Relaxed crystal structures

Dy2NiAs2 (P63/mmc), relaxed in r2SCAN:
{"group": "P6_3/mmc", "cell": {"a": 4.073, "c": 14.227}, "sites": [["Dy", "4f", "1/3", "2/3", 0.6175], ["Ni", "2b", 0, 0, 0.25], ["As", "2a", 0, 0, 0], ["As", "2c", "1/3", "2/3", 0.25]]}

Dy2Ni2Sn (Immm), relaxed in r2SCAN:
{"group": "Immm", "cell": {"a": 4.256, "b": 5.612, "c": 8.208}, "sites": [["Dy", "4j", 0.5, 0, 0.2973], ["Ni", "4h", 0, 0.2107, 0.5], ["Sn", "2a", 0, 0, 0]]}

Dy2AlSi2 (Immm), relaxed in r2SCAN:
{"group": "Immm", "cell": {"a": 4.074, "b": 5.673, "c": 8.721}, "sites": [["Dy", "4j", 0.5, 0, 0.2899], ["Si", "4h", 0, 0.2099, 0.5], ["Al", "2a", 0, 0, 0]]}

Dy2Ga2As (P63/mmc), relaxed in r2SCAN:
{"group": "P6_3/mmc", "cell": {"a": 4.143, "c": 14.864}, "sites": [["Dy", "4f", "1/3", "2/3", 0.6072], ["Ga", "2b", 0, 0, 0.25], ["As", "2a", 0, 0, 0], ["Ga", "2c", "1/3", "2/3", 0.25]]}

Dy2NiAs2 (R-3m), relaxed in r2SCAN:
{"group": "R-3m", "cell": {"a": 4.061, "c": 42.873}, "sites": [["Dy", "3a", 0, 0, 0], ["Dy", "3b", 0, 0, 0.5], ["Dy", "6c", 0, 0, 0.0888], ["Ni", "6c", 0, 0, 0.2884], ["As", "6c", 0, 0, 0.206], ["As", "6c", 0, 0, 0.3775]]}

Dy2CuAs2 (P63/mmc), relaxed in r2SCAN:
{"group": "P6_3/mmc", "cell": {"a": 4.088, "c": 14.342}, "sites": [["Dy", "4f", "1/3", "2/3", 0.6106], ["Cu", "2b", 0, 0, 0.25], ["As", "2a", 0, 0, 0], ["As", "2c", "1/3", "2/3", 0.25]]}

Dy2CoAs2 (P63/mmc), relaxed in r2SCAN:
{"group": "P6_3/mmc", "cell": {"a": 4.188, "c": 13.448}, "sites": [["Dy", "4f", "1/3", "2/3", 0.6181], ["Co", "2b", 0, 0, 0.25], ["As", "2a", 0, 0, 0], ["As", "2c", "1/3", "2/3", 0.25]]}

Dy2CoAs2 (P63/mmc), no spin, relaxed in r2SCAN:
{"group": "P6_3/mmc", "cell": {"a": 4.025, "c": 14.559}, "sites": [["Dy", "4f", "1/3", "2/3", 0.6165], ["Co", "2b", 0, 0, 0.25], ["As", "2a", 0, 0, 0], ["As", "2c", "1/3", "2/3", 0.25]]}

Dy2Ni2As (P63/mmc), relaxed in r2SCAN:
{"group": "P6_3/mmc", "cell": {"a": 3.996, "c": 14.329}, "sites": [["Dy", "4f", "1/3", "2/3", 0.6197], ["Ni", "2b", 0, 0, 0.25], ["As", "2a", 0, 0, 0], ["Ni", "2c", "1/3", "2/3", 0.25]]}

Dy2Cu2As (P63/mmc), relaxed in r2SCAN:
{"group": "P6_3/mmc", "cell": {"a": 4.141, "c": 13.914}, "sites": [["Dy", "4f", "1/3", "2/3", 0.6172], ["Cu", "2b", 0, 0, 0.25], ["As", "2a", 0, 0, 0], ["Cu", "2c", "1/3", "2/3", 0.25]]}

Dy2MgSi2 (P4/mbm), relaxed in r2SCAN:
{"group": "P4/mbm", "cell": {"a": 7.15, "c": 4.211}, "sites": [["Dy", "4h", 0.1785, 0.6785, 0.5], ["Si", "4g", 0.3823, 0.8823, 0], ["Mg", "2a", 0, 0, 0]]}
